Relaxed structures from a DFT study of P substituting for Ni at the coincidence interface of NiAl(110) with Si-terminated 3C-SiC(111)

They can include metastable forms and reference structures, such as a clean host or a free molecule. Learned potentials proposed many of the starting structures, and made any amorphous part.

A periodic cell (Al60C56Ni59PSi56), relaxed in r2SCAN with the first 48 atoms held:
232
Lattice="0 8.0993 0 -14.3177 0 0 -0.8607 0.5559 22.5271" pbc="T T T"
Ni -14.124 4.299 0.047
Ni -2.781 4.528 0.047
Al -9.763 6.338 0.011
Al -7.002 6.496 0.005
Ni -11.021 0.296 0.065
Ni -5.818 0.423 0.099
Ni -11.247 4.211 0.06
Ni -5.642 4.622 0.052
Ni -8.423 0.362 0.175
Si -0.983 2.911 19.941
Si -4.018 3.498 19.939
Si -2.995 0.574 19.981
Si -6.059 1.154 20.046
Si -12.248 2.318 19.992
Si -7.07 4.089 19.998
Si -10.185 4.643 19.998
Si -13.252 5.197 19.985
Si -1.98 5.768 19.963
Si -5.034 6.35 19.972
Si -8.126 6.944 19.963
Si -11.228 7.547 19.997
Si -14.271 8.115 19.969
Si -9.154 1.729 20.083
C -5.705 2.917 20.533
C -12.92 6.954 20.512
C -13.958 1.771 20.632
C -2.678 2.324 20.575
C -11.867 4.051 20.627
C -14.94 4.632 20.563
C -3.672 5.217 20.558
C -6.752 5.821 20.614
C -9.829 6.373 20.64
C -1.64 7.537 20.566
C -7.776 0.564 20.729
C -10.888 1.192 20.685
C -8.787 3.513 20.653
C -4.682 8.102 20.661
Ni -14.864 0.825 22.399
Ni -3.714 1.017 22.411
Al -13.605 2.851 22.443
Al -10.721 2.905 22.385
Al -2.242 3.004 22.447
Ni -9.293 4.966 22.406
Al -13.447 6.874 22.447
Al -7.948 3.015 22.503
Al -5.167 3.062 22.468
Al -2.092 6.977 22.46
Al -5.022 7.127 22.519
Al -1.282 0.364 1.833
Al -12.69 0.317 1.899
Al -4.18 0.41 1.934
Ni -14.184 2.357 1.918
Ni -5.647 2.436 1.938
Ni -2.781 2.415 1.88
Ni -14.108 6.411 1.86
Ni -11.239 6.381 1.924
Ni -2.698 6.456 1.929
Ni -11.267 2.316 1.969
Ni -8.467 2.38 1.97
Al -12.702 4.362 1.974
Al -9.837 4.373 1.989
Al -7.044 4.429 1.991
Al -4.181 4.449 1.984
Al -1.285 4.409 1.953
Ni -8.419 6.442 2.021
Ni -5.596 6.493 2.017
Al -9.839 0.335 2.091
Al -7.041 0.388 2.107
Ni -2.709 0.327 3.886
Ni -14.171 0.361 3.868
Al -1.315 2.359 3.937
Al -1.253 6.427 3.931
Ni -5.559 0.333 4.004
Ni -11.321 0.361 3.998
Al -12.746 2.358 3.958
Al -9.851 2.367 4.041
Al -4.154 2.373 3.987
Ni -14.165 4.376 3.958
Ni -11.302 4.372 3.993
Ni -8.436 4.406 4.013
Ni -5.582 4.412 3.985
Ni -2.719 4.409 3.972
Al -12.733 6.413 3.961
Al -9.89 6.404 4.028
Al -7.003 6.415 4.04
Al -4.13 6.427 3.984
Ni -8.439 0.324 4.121
Al -7.011 2.378 4.05
Al -1.281 0.327 5.915
Al -1.281 4.371 5.949
Al -12.789 0.324 5.96
Al -9.903 0.325 6.038
Al -6.958 0.327 6.043
Al -4.108 0.328 5.977
Ni -14.201 2.365 5.97
Ni -11.347 2.353 6.003
Ni -2.708 2.366 6.037
Al -12.745 4.384 5.998
Al -9.886 4.376 6.026
Al -6.986 4.358 6.035
Al -4.158 4.359 6
Ni -14.185 6.38 6.001
Ni -11.351 6.409 6.04
Ni -8.433 6.395 6.04
Ni -5.546 6.398 6.023
Ni -2.686 6.378 5.988
Ni -8.42 2.324 6.138
Ni -5.536 2.329 6.078
Ni -2.665 0.227 7.939
Ni -2.685 4.393 7.942
Ni -8.393 0.276 7.989
Ni -5.504 0.293 8.041
Ni -14.221 0.362 7.968
Ni -11.384 0.351 7.97
Al -9.915 2.345 8.037
Al -12.81 2.359 7.994
Ni -14.22 4.347 7.972
Ni -8.433 4.456 8.009
Al -9.917 6.409 8.035
Al -6.947 6.384 8.046
Al -4.092 6.359 8.007
Al -1.23 6.387 8.045
Al -6.978 2.333 8.135
Al -4.075 2.313 8.116
Al -1.333 2.33 8.056
Ni -5.565 4.319 8.101
Ni -11.331 4.361 8.069
Al -12.789 6.405 8.069
Al -12.828 0.339 9.982
Al -6.905 0.277 10.047
Al -4.027 0.257 10.017
Al -1.298 0.317 10.011
Ni -11.528 2.338 10.043
Al -4.071 4.331 10.008
Al -1.32 4.33 10.002
Al -12.824 4.391 9.993
Al -9.918 4.519 10.041
Ni -2.595 6.3 10.043
Ni -5.408 6.368 10.007
Ni -8.345 6.496 10.032
Al -9.988 8.242 9.951
Ni -14.276 2.398 10.055
Al -7.001 4.388 10.084
Ni -5.446 2.232 10.189
Ni -11.454 6.477 10.182
Ni -14.169 6.432 10.298
P -9.231 2.252 10.471
Ni -2.725 2.274 10.846
Si -12.195 2.291 12.328
Si -2.055 5.791 12.326
Si -5.13 6.347 12.324
Si -6.09 1.185 12.41
Si -0.935 2.86 12.377
Si -13.289 5.243 12.412
Si -8.166 6.903 12.372
Si -11.205 7.444 12.427
Si -14.269 8.008 12.419
Si -3.028 0.546 12.48
Si -4.094 3.435 12.484
Si -7.139 4.052 12.506
Si -10.191 4.642 12.513
Si -9.168 1.753 12.636
C -13.907 1.69 13.007
C -11.913 4.04 13.044
C -0.671 4.62 13.015
C -3.741 5.202 13.021
C -4.745 8.086 13.035
C -7.793 0.569 13.062
C -10.872 1.121 13.079
C -2.673 2.305 13.051
C -5.771 2.89 13.128
C -6.792 5.8 13.095
C -9.833 6.365 13.132
C -12.899 6.931 13.124
C -1.667 7.497 13.063
C -8.828 3.492 13.186
Si -13.929 1.717 14.925
Si -0.655 4.618 14.92
Si -3.723 5.202 14.926
Si -4.736 8.088 14.94
Si -7.791 0.571 14.976
Si -10.877 1.142 14.978
Si -2.684 2.308 14.956
Si -5.762 2.886 15.004
Si -8.822 3.484 15.043
Si -11.9 4.04 14.952
Si -6.779 5.792 14.967
Si -9.836 6.367 14.997
Si -12.906 6.929 14.988
Si -1.664 7.503 14.951
C -1.319 1.153 15.55
C -13.602 3.463 15.548
C -2.35 4.053 15.544
C -12.571 0.577 15.592
C -4.385 1.727 15.576
C -7.458 2.309 15.631
C -10.534 2.888 15.611
C -5.413 4.637 15.583
C -8.471 5.225 15.628
C -11.539 5.778 15.599
C -14.615 6.354 15.569
C -3.368 6.94 15.557
C -6.427 7.529 15.59
C -9.495 8.113 15.609
Si -1.323 1.158 17.446
Si -13.598 3.474 17.447
Si -2.342 4.059 17.436
Si -12.575 0.581 17.477
Si -4.385 1.732 17.474
Si -7.449 2.311 17.523
Si -10.526 2.892 17.507
Si -5.404 4.636 17.468
Si -8.468 5.212 17.498
Si -11.543 5.779 17.485
Si -14.611 6.36 17.462
Si -3.359 6.944 17.454
Si -6.42 7.531 17.478
Si -9.497 8.115 17.496
C -3.019 0.585 18.081
C -6.084 1.154 18.132
C -12.236 2.322 18.106
C -0.981 2.901 18.053
C -4.032 3.482 18.051
C -7.103 4.065 18.107
C -10.169 4.635 18.114
C -13.241 5.202 18.077
C -1.992 5.796 18.061
C -5.057 6.382 18.084
C -8.126 6.964 18.101
C -11.192 7.534 18.106
C -14.277 8.118 18.074
C -9.156 1.744 18.167

A periodic cell (Al60C56Ni59PSi56), relaxed in r2SCAN with the first 48 atoms held:
232
Lattice="0 8.0993 0 -14.3177 0 0 -0.8607 0.5559 22.5271" pbc="T T T"
Ni -14.124 4.299 0.047
Ni -2.781 4.528 0.047
Al -9.763 6.338 0.011
Al -7.002 6.496 0.005
Ni -11.021 0.296 0.065
Ni -5.818 0.423 0.099
Ni -11.247 4.211 0.06
Ni -5.642 4.622 0.052
Ni -8.423 0.362 0.175
Si -0.983 2.911 19.941
Si -4.018 3.498 19.939
Si -2.995 0.574 19.981
Si -6.059 1.154 20.046
Si -12.248 2.318 19.992
Si -7.07 4.089 19.998
Si -10.185 4.643 19.998
Si -13.252 5.197 19.985
Si -1.98 5.768 19.963
Si -5.034 6.35 19.972
Si -8.126 6.944 19.963
Si -11.228 7.547 19.997
Si -14.271 8.115 19.969
Si -9.154 1.729 20.083
C -5.705 2.917 20.533
C -12.92 6.954 20.512
C -13.958 1.771 20.632
C -2.678 2.324 20.575
C -11.867 4.051 20.627
C -14.94 4.632 20.563
C -3.672 5.217 20.558
C -6.752 5.821 20.614
C -9.829 6.373 20.64
C -1.64 7.537 20.566
C -7.776 0.564 20.729
C -10.888 1.192 20.685
C -8.787 3.513 20.653
C -4.682 8.102 20.661
Ni -14.864 0.825 22.399
Ni -3.714 1.017 22.411
Al -13.605 2.851 22.443
Al -10.721 2.905 22.385
Al -2.242 3.004 22.447
Ni -9.293 4.966 22.406
Al -13.447 6.874 22.447
Al -7.948 3.015 22.503
Al -5.167 3.062 22.468
Al -2.092 6.977 22.46
Al -5.022 7.127 22.519
Al -1.284 0.376 1.831
Al -12.692 0.329 1.905
Al -4.186 0.423 1.934
Ni -14.182 2.368 1.918
Ni -2.784 2.427 1.88
Ni -5.651 2.454 1.935
Ni -14.108 6.42 1.857
Ni -11.241 6.395 1.917
Ni -2.704 6.469 1.929
Ni -11.273 2.325 1.969
Ni -8.473 2.385 1.969
Al -12.7 4.374 1.978
Al -9.844 4.385 1.989
Al -7.052 4.443 1.986
Al -1.288 4.423 1.951
Al -4.185 4.463 1.984
Ni -8.422 6.46 2.024
Ni -5.604 6.505 2.017
Al -9.849 0.35 2.087
Al -7.039 0.404 2.099
Ni -14.178 0.397 3.866
Ni -2.717 0.361 3.881
Al -1.323 2.395 3.931
Al -1.259 6.461 3.929
Ni -11.318 0.373 4.016
Ni -5.581 0.363 4.008
Al -12.733 2.393 3.972
Al -9.875 2.405 4.042
Al -7.013 2.416 4.039
Al -4.169 2.406 3.98
Ni -14.17 4.412 3.956
Ni -11.299 4.422 4.004
Ni -8.441 4.427 4.003
Ni -2.727 4.444 3.969
Ni -5.603 4.45 3.982
Al -12.742 6.447 3.952
Al -9.875 6.438 4.022
Al -4.147 6.463 3.979
Ni -8.439 0.379 4.086
Al -7.022 6.448 4.05
Al -1.302 0.381 5.905
Al -1.294 4.433 5.945
Al -12.791 0.389 5.951
Al -9.88 0.389 6.025
Al -4.13 0.38 5.963
Ni -14.218 2.421 5.95
Ni -2.742 2.424 6.023
Al -12.757 4.44 5.975
Al -9.865 4.432 6.032
Al -4.174 4.416 5.98
Ni -14.195 6.449 6.006
Ni -5.576 6.446 6.029
Ni -2.714 6.436 5.974
Ni -11.324 6.474 6.008
Al -6.986 0.383 6.056
Ni -11.322 2.407 6.082
Ni -8.426 2.382 6.083
Ni -5.562 2.388 6.078
Al -7.023 4.413 6.059
Ni -8.444 6.472 6.069
Ni -2.698 0.301 7.926
Ni -14.233 0.448 7.931
Ni -11.34 0.374 7.925
Ni -2.715 4.464 7.925
Ni -5.507 0.328 8.022
Ni -8.445 0.401 8.038
Al -12.805 2.436 7.989
Al -1.366 2.406 8.008
Ni -14.22 4.418 7.969
Ni -11.349 4.539 7.972
Al -4.108 6.428 8.007
Al -12.794 6.504 8.018
Al -1.26 6.462 8.037
Al -9.912 2.423 8.095
Al -6.967 2.398 8.124
Al -4.114 2.373 8.127
Ni -8.501 4.407 8.133
Ni -5.541 4.411 8.056
Al -6.992 6.433 8.056
Al -9.888 6.485 8.075
Al -12.876 0.341 9.918
Al -6.944 0.339 10.039
Al -4.086 0.331 10.02
Al -9.86 0.418 10.049
Al -1.351 0.41 9.981
Ni -14.389 2.496 10.007
Al -4.11 4.388 10.008
Al -1.377 4.419 9.979
Al -12.867 4.63 9.959
Ni -5.443 6.42 10.012
Ni -8.373 6.552 10.042
Ni -8.454 2.342 10.102
Al -9.944 4.482 10.073
Al -7 4.461 10.051
Ni -2.644 6.379 10.053
Ni -11.329 6.658 10.095
Ni -5.529 2.299 10.265
Ni -14.264 6.564 10.341
P -12.086 2.463 10.46
Ni -2.747 2.327 10.839
Si -2.047 5.787 12.333
Si -5.12 6.337 12.322
Si -6.081 1.157 12.429
Si -9.122 1.727 12.39
Si -0.922 2.848 12.365
Si -13.275 5.217 12.447
Si -8.161 6.881 12.364
Si -11.194 7.438 12.406
Si -14.258 7.987 12.423
Si -3.02 0.54 12.473
Si -4.088 3.431 12.484
Si -7.144 4.013 12.496
Si -10.187 4.597 12.507
Si -12.204 2.28 12.635
C -7.786 0.542 13.044
C -2.665 2.298 13.048
C -0.664 4.606 13.019
C -3.735 5.195 13.023
C -4.731 8.071 13.04
C -10.827 1.107 13.077
C -13.925 1.665 13.067
C -5.768 2.871 13.121
C -8.824 3.44 13.136
C -11.902 4.047 13.134
C -6.784 5.769 13.076
C -9.834 6.338 13.116
C -12.881 6.915 13.123
C -1.661 7.493 13.069
Si -0.649 4.609 14.927
Si -3.72 5.193 14.928
Si -4.73 8.075 14.942
Si -7.788 0.555 14.951
Si -10.838 1.125 14.977
Si -13.94 1.7 14.969
Si -2.682 2.3 14.956
Si -5.76 2.872 15.001
Si -8.817 3.446 15.007
Si -11.888 4.047 15.009
Si -6.775 5.772 14.956
Si -9.83 6.348 14.986
Si -12.893 6.922 14.991
Si -1.661 7.495 14.957
C -2.346 4.045 15.545
C -12.554 0.57 15.593
C -1.326 1.142 15.568
C -4.381 1.717 15.574
C -7.453 2.289 15.621
C -10.521 2.873 15.618
C -13.601 3.454 15.57
C -5.409 4.623 15.58
C -8.467 5.197 15.605
C -11.529 5.782 15.622
C -14.607 6.348 15.568
C -3.363 6.929 15.562
C -6.423 7.513 15.579
C -9.479 8.091 15.608
Si -2.34 4.054 17.438
Si -12.565 0.576 17.479
Si -1.326 1.152 17.457
Si -4.384 1.725 17.473
Si -7.447 2.301 17.516
Si -10.516 2.882 17.511
Si -13.597 3.47 17.461
Si -5.402 4.628 17.466
Si -8.465 5.198 17.485
Si -11.536 5.78 17.498
Si -14.606 6.356 17.463
Si -3.357 6.937 17.456
Si -6.419 7.522 17.471
Si -9.488 8.104 17.495
C -3.021 0.579 18.085
C -6.083 1.145 18.128
C -12.231 2.317 18.108
C -0.981 2.896 18.058
C -4.03 3.476 18.051
C -7.1 4.056 18.103
C -10.164 4.628 18.115
C -13.237 5.2 18.082
C -1.989 5.791 18.061
C -5.056 6.375 18.083
C -8.122 6.951 18.097
C -11.185 7.532 18.113
C -14.272 8.115 18.074
C -9.149 1.734 18.167

A periodic cell (Al60C56Ni59PSi56), relaxed in r2SCAN with the first 48 atoms held:
232
Lattice="0 8.0993 0 -14.3177 0 0 -0.8607 0.5559 22.5271" pbc="T T T"
Ni -14.124 4.299 0.047
Ni -2.781 4.528 0.047
Al -9.763 6.338 0.011
Al -7.002 6.496 0.005
Ni -11.021 0.296 0.065
Ni -5.818 0.423 0.099
Ni -11.247 4.211 0.06
Ni -5.642 4.622 0.052
Ni -8.423 0.362 0.175
Si -0.983 2.911 19.941
Si -4.018 3.498 19.939
Si -2.995 0.574 19.981
Si -6.059 1.154 20.046
Si -12.248 2.318 19.992
Si -7.07 4.089 19.998
Si -10.185 4.643 19.998
Si -13.252 5.197 19.985
Si -1.98 5.768 19.963
Si -5.034 6.35 19.972
Si -8.126 6.944 19.963
Si -11.228 7.547 19.997
Si -14.271 8.115 19.969
Si -9.154 1.729 20.083
C -5.705 2.917 20.533
C -12.92 6.954 20.512
C -13.958 1.771 20.632
C -2.678 2.324 20.575
C -11.867 4.051 20.627
C -14.94 4.632 20.563
C -3.672 5.217 20.558
C -6.752 5.821 20.614
C -9.829 6.373 20.64
C -1.64 7.537 20.566
C -7.776 0.564 20.729
C -10.888 1.192 20.685
C -8.787 3.513 20.653
C -4.682 8.102 20.661
Ni -14.864 0.825 22.399
Ni -3.714 1.017 22.411
Al -13.605 2.851 22.443
Al -10.721 2.905 22.385
Al -2.242 3.004 22.447
Ni -9.293 4.966 22.406
Al -13.447 6.874 22.447
Al -7.948 3.015 22.503
Al -5.167 3.062 22.468
Al -2.092 6.977 22.46
Al -5.022 7.127 22.519
Al -1.283 0.365 1.833
Al -12.693 0.316 1.9
Al -4.188 0.409 1.938
Ni -14.18 2.357 1.917
Ni -5.657 2.441 1.922
Ni -2.783 2.416 1.873
Al -1.286 4.411 1.95
Ni -14.11 6.411 1.863
Ni -11.245 6.382 1.929
Ni -2.703 6.457 1.936
Ni -11.277 2.316 1.964
Ni -8.479 2.371 1.966
Al -12.705 4.364 1.973
Al -9.845 4.374 1.982
Al -7.054 4.433 1.99
Al -4.19 4.453 1.987
Ni -8.427 6.445 2.026
Ni -5.606 6.497 2.028
Al -9.853 0.332 2.084
Al -7.044 0.384 2.104
Ni -2.707 0.331 3.884
Ni -14.169 0.363 3.868
Al -1.31 2.362 3.926
Al -1.249 6.43 3.933
Ni -5.588 0.347 4.027
Ni -11.329 0.36 4.005
Al -12.746 2.359 3.965
Al -9.882 2.373 4.03
Al -7.045 2.384 4.012
Al -4.159 2.376 3.954
Ni -14.161 4.38 3.959
Ni -11.31 4.374 3.986
Ni -8.472 4.403 4
Ni -5.609 4.398 3.995
Ni -2.715 4.413 3.964
Al -12.734 6.417 3.973
Al -9.902 6.406 4.043
Al -4.155 6.428 3.994
Ni -8.474 0.337 4.091
Al -7.028 6.414 4.062
Al -4.115 0.323 5.943
Al -1.277 0.33 5.916
Al -1.28 4.377 5.947
Al -12.786 0.333 5.984
Al -7.022 0.326 6.029
Ni -5.591 2.332 5.988
Ni -14.194 2.368 5.966
Ni -11.34 2.36 6.027
Ni -2.705 2.367 5.992
Al -12.751 4.392 6
Al -7.051 4.371 6.028
Al -4.162 4.37 5.956
Ni -14.176 6.39 6.018
Ni -2.676 6.384 5.97
Al -9.921 0.332 6.056
Ni -8.468 2.333 6.071
Al -9.895 4.39 6.057
Ni -11.353 6.419 6.073
Ni -8.486 6.424 6.081
Ni -5.595 6.402 6.086
Ni -2.698 0.22 7.917
Ni -5.542 0.341 7.931
Ni -2.72 4.393 7.92
Ni -8.428 0.304 8.037
Ni -14.242 0.377 7.986
Ni -11.377 0.384 8.024
Al -4.126 2.294 7.991
Al -1.361 2.337 8.041
Al -12.827 2.371 8.006
Ni -5.568 4.248 7.951
Ni -14.241 4.355 7.979
Al -4.122 6.36 7.977
Al -7.018 2.319 8.09
Al -9.921 2.372 8.069
Ni -11.385 4.38 8.064
Ni -8.423 4.388 8.131
Al -12.798 6.43 8.099
Al -9.938 6.409 8.097
Al -6.989 6.379 8.088
Al -1.255 6.39 8.054
Al -4.009 0.366 9.937
Al -4.035 4.134 9.931
Al -7.021 0.269 10.047
Al -1.31 0.322 10.006
Al -12.816 0.367 10.004
Al -9.943 0.351 10.045
Ni -14.312 2.413 10.048
Ni -11.521 2.376 10.02
Al -1.321 4.346 9.998
Al -12.824 4.42 10.01
Al -9.948 4.396 10.043
Al -6.991 4.363 10.047
Ni -5.561 2.156 10.133
Ni -8.573 2.256 10.071
Ni -2.667 6.275 10.082
Ni -8.475 6.485 10.069
Ni -11.356 6.544 10.171
Ni -14.169 6.466 10.318
P -5.003 6.29 10.418
Ni -2.697 2.262 10.917
Si -12.183 2.294 12.311
Si -6.089 1.169 12.416
Si -9.118 1.743 12.368
Si -0.914 2.861 12.384
Si -13.282 5.238 12.423
Si -2.041 5.789 12.353
Si -8.146 6.909 12.379
Si -11.187 7.442 12.41
Si -14.253 8.003 12.418
Si -3.011 0.547 12.502
Si -4.072 3.447 12.504
Si -7.121 4.058 12.489
Si -10.187 4.635 12.48
Si -5.089 6.342 12.625
C -10.833 1.13 13.009
C -13.892 1.687 13.004
C -11.906 4.039 13.043
C -0.661 4.618 13.03
C -7.784 0.568 13.056
C -2.658 2.307 13.071
C -5.759 2.888 13.11
C -8.815 3.467 13.097
C -3.704 5.186 13.107
C -6.785 5.795 13.137
C -9.821 6.355 13.123
C -12.881 6.927 13.122
C -1.653 7.497 13.075
C -4.724 8.107 13.092
Si -10.849 1.144 14.925
Si -13.912 1.714 14.921
Si -11.89 4.037 14.944
Si -0.639 4.616 14.933
Si -7.793 0.573 14.954
Si -2.669 2.307 14.971
Si -5.758 2.886 15
Si -8.817 3.46 14.983
Si -3.697 5.191 14.99
Si -6.785 5.787 15.005
Si -9.83 6.36 14.986
Si -12.89 6.928 14.984
Si -1.65 7.503 14.963
Si -4.726 8.104 14.99
C -12.548 0.578 15.573
C -1.305 1.152 15.555
C -4.375 1.74 15.592
C -7.453 2.307 15.614
C -10.52 2.882 15.585
C -13.59 3.459 15.551
C -2.327 4.045 15.573
C -5.406 4.633 15.599
C -8.473 5.204 15.614
C -11.53 5.774 15.597
C -14.601 6.354 15.573
C -3.356 6.943 15.581
C -6.425 7.532 15.6
C -9.488 8.108 15.593
Si -1.313 1.157 17.45
Si -13.587 3.471 17.448
Si -12.561 0.581 17.465
Si -4.381 1.737 17.486
Si -7.449 2.31 17.514
Si -10.517 2.887 17.491
Si -2.329 4.055 17.455
Si -5.402 4.632 17.48
Si -8.47 5.201 17.491
Si -11.537 5.777 17.482
Si -14.6 6.36 17.465
Si -3.351 6.946 17.471
Si -6.421 7.532 17.484
Si -9.494 8.113 17.484
C -3.013 0.588 18.085
C -6.083 1.156 18.132
C -12.226 2.319 18.101
C -0.97 2.898 18.059
C -4.025 3.484 18.059
C -7.102 4.062 18.107
C -10.167 4.629 18.111
C -13.234 5.2 18.078
C -1.983 5.796 18.067
C -5.055 6.383 18.087
C -8.127 6.957 18.096
C -11.186 7.532 18.103
C -14.266 8.118 18.071
C -9.151 1.74 18.16

A periodic cell (Al60C56Ni59PSi56), relaxed in r2SCAN with the first 48 atoms held:
232
Lattice="0 8.0993 0 -14.3177 0 0 -0.8607 0.5559 22.5271" pbc="T T T"
Ni -14.124 4.299 0.047
Ni -2.781 4.528 0.047
Al -9.763 6.338 0.011
Al -7.002 6.496 0.005
Ni -11.021 0.296 0.065
Ni -5.818 0.423 0.099
Ni -11.247 4.211 0.06
Ni -5.642 4.622 0.052
Ni -8.423 0.362 0.175
Si -0.983 2.911 19.941
Si -4.018 3.498 19.939
Si -2.995 0.574 19.981
Si -6.059 1.154 20.046
Si -12.248 2.318 19.992
Si -7.07 4.089 19.998
Si -10.185 4.643 19.998
Si -13.252 5.197 19.985
Si -1.98 5.768 19.963
Si -5.034 6.35 19.972
Si -8.126 6.944 19.963
Si -11.228 7.547 19.997
Si -14.271 8.115 19.969
Si -9.154 1.729 20.083
C -5.705 2.917 20.533
C -12.92 6.954 20.512
C -13.958 1.771 20.632
C -2.678 2.324 20.575
C -11.867 4.051 20.627
C -14.94 4.632 20.563
C -3.672 5.217 20.558
C -6.752 5.821 20.614
C -9.829 6.373 20.64
C -1.64 7.537 20.566
C -7.776 0.564 20.729
C -10.888 1.192 20.685
C -8.787 3.513 20.653
C -4.682 8.102 20.661
Ni -14.864 0.825 22.399
Ni -3.714 1.017 22.411
Al -13.605 2.851 22.443
Al -10.721 2.905 22.385
Al -2.242 3.004 22.447
Ni -9.293 4.966 22.406
Al -13.447 6.874 22.447
Al -7.948 3.015 22.503
Al -5.167 3.062 22.468
Al -2.092 6.977 22.46
Al -5.022 7.127 22.519
Al -1.285 0.37 1.837
Al -12.698 0.322 1.901
Al -4.185 0.416 1.938
Ni -14.189 2.363 1.921
Ni -5.651 2.447 1.933
Ni -2.781 2.42 1.882
Ni -14.111 6.415 1.864
Ni -11.245 6.389 1.93
Ni -2.701 6.462 1.934
Ni -11.278 2.32 1.965
Ni -8.474 2.38 1.964
Al -12.708 4.37 1.973
Al -9.846 4.38 1.987
Al -7.052 4.436 1.991
Al -1.289 4.416 1.956
Al -4.182 4.456 1.986
Ni -8.426 6.443 2.028
Ni -5.607 6.496 2.026
Al -9.845 0.338 2.091
Al -7.046 0.391 2.109
Ni -2.713 0.345 3.893
Ni -14.177 0.379 3.879
Al -1.319 2.378 3.942
Al -1.256 6.445 3.939
Ni -5.572 0.341 4.014
Ni -11.339 0.372 3.997
Al -12.755 2.376 3.966
Al -9.886 2.386 4.018
Al -7.01 2.398 4.027
Al -4.162 2.39 3.983
Ni -14.169 4.397 3.965
Ni -11.318 4.392 3.985
Ni -8.458 4.406 4.009
Ni -5.593 4.434 3.988
Ni -2.721 4.427 3.978
Al -12.738 6.432 3.973
Al -4.135 6.445 3.982
Ni -8.455 0.374 4.125
Al -9.892 6.425 4.05
Al -7.04 6.435 4.065
Al -1.288 0.358 5.929
Al -12.787 0.356 5.989
Al -9.929 0.358 6.04
Al -6.985 0.358 6.047
Al -4.12 0.358 5.977
Ni -14.206 2.396 5.978
Ni -11.351 2.38 6.013
Ni -8.461 2.381 6.036
Ni -2.721 2.399 6.036
Al -12.75 4.418 6.01
Al -9.913 4.415 6.031
Al -7.017 4.396 6.025
Al -4.166 4.392 5.997
Al -1.288 4.406 5.959
Ni -14.187 6.417 6.013
Ni -5.547 6.423 6.012
Ni -2.697 6.411 5.989
Ni -5.556 2.367 6.061
Ni -11.36 6.447 6.066
Ni -8.482 6.453 6.132
Ni -2.696 0.266 7.948
Ni -2.712 4.439 7.946
Ni -5.518 0.3 8.024
Ni -14.236 0.416 7.987
Ni -11.349 0.374 8.039
Ni -8.461 0.399 7.995
Al -12.817 2.403 8
Al -9.955 2.377 8.047
Ni -8.473 4.283 8.004
Ni -14.233 4.389 7.985
Al -6.995 6.406 8.013
Al -4.124 6.398 8.03
Al -6.979 2.356 8.071
Al -4.109 2.353 8.116
Al -1.359 2.375 8.053
Ni -11.344 4.438 8.1
Ni -5.589 4.391 8.064
Al -9.903 6.429 8.119
Al -1.25 6.43 8.052
Al -12.807 6.456 8.087
Al -4.065 0.288 10.017
Al -12.842 0.402 9.998
Al -9.96 0.367 10.047
Al -1.324 0.354 10.012
Al -6.895 0.504 9.993
Ni -14.324 2.448 10.049
Ni -11.542 2.392 10.019
Al -7.006 4.29 10.037
Al -12.838 4.45 10.002
Al -4.105 4.397 9.998
Al -1.346 4.379 10.002
Ni -8.598 2.279 10.061
Al -9.93 4.407 10.05
Ni -2.625 6.339 10.058
Ni -5.552 6.419 10.055
Ni -11.417 6.576 10.155
Ni -5.392 2.312 10.267
Ni -14.172 6.502 10.315
P -8 6.528 10.402
Ni -2.719 2.295 10.831
Si -12.185 2.291 12.311
Si -2.046 5.789 12.331
Si -6.063 1.166 12.431
Si -9.135 1.733 12.374
Si -0.928 2.859 12.363
Si -13.278 5.241 12.415
Si -5.111 6.343 12.351
Si -11.179 7.445 12.407
Si -14.252 7.998 12.413
Si -3.01 0.542 12.473
Si -4.092 3.429 12.469
Si -7.138 4.029 12.512
Si -10.177 4.622 12.484
Si -8.132 6.894 12.622
C -10.839 1.127 13.024
C -13.899 1.686 12.994
C -2.667 2.304 13.045
C -11.901 4.039 13.038
C -0.662 4.617 13.013
C -3.733 5.192 13.025
C -4.723 8.077 13.05
C -7.776 0.57 13.071
C -5.768 2.88 13.13
C -8.825 3.448 13.122
C -6.759 5.764 13.147
C -9.829 6.346 13.15
C -12.875 6.926 13.119
C -1.653 7.494 13.065
Si -10.855 1.143 14.933
Si -13.918 1.713 14.913
Si -11.892 4.034 14.944
Si -0.645 4.615 14.918
Si -3.712 5.195 14.932
Si -7.787 0.576 14.981
Si -2.675 2.304 14.951
Si -5.754 2.878 15.009
Si -8.822 3.453 15
Si -6.76 5.769 15.011
Si -9.839 6.352 15.015
Si -12.893 6.927 14.982
Si -1.653 7.5 14.951
Si -4.724 8.081 14.951
C -1.309 1.151 15.545
C -13.594 3.458 15.543
C -2.339 4.048 15.544
C -12.553 0.577 15.573
C -4.376 1.723 15.577
C -7.453 2.305 15.628
C -10.526 2.879 15.595
C -5.396 4.623 15.601
C -8.468 5.199 15.619
C -11.536 5.77 15.604
C -14.604 6.351 15.565
C -3.357 6.933 15.561
C -6.42 7.523 15.595
C -9.489 8.106 15.601
Si -1.316 1.156 17.442
Si -13.592 3.47 17.444
Si -2.334 4.055 17.437
Si -12.565 0.58 17.465
Si -4.379 1.728 17.476
Si -7.447 2.308 17.523
Si -10.521 2.886 17.497
Si -5.394 4.628 17.48
Si -8.467 5.198 17.494
Si -11.541 5.774 17.488
Si -14.604 6.358 17.46
Si -3.352 6.94 17.456
Si -6.416 7.528 17.482
Si -9.495 8.112 17.491
C -3.013 0.582 18.08
C -6.081 1.151 18.131
C -12.23 2.318 18.101
C -0.974 2.898 18.052
C -4.023 3.477 18.055
C -7.098 4.06 18.108
C -10.167 4.628 18.113
C -13.238 5.198 18.077
C -1.985 5.793 18.061
C -5.052 6.379 18.086
C -8.125 6.956 18.096
C -11.189 7.531 18.104
C -14.269 8.117 18.069
C -9.152 1.74 18.164
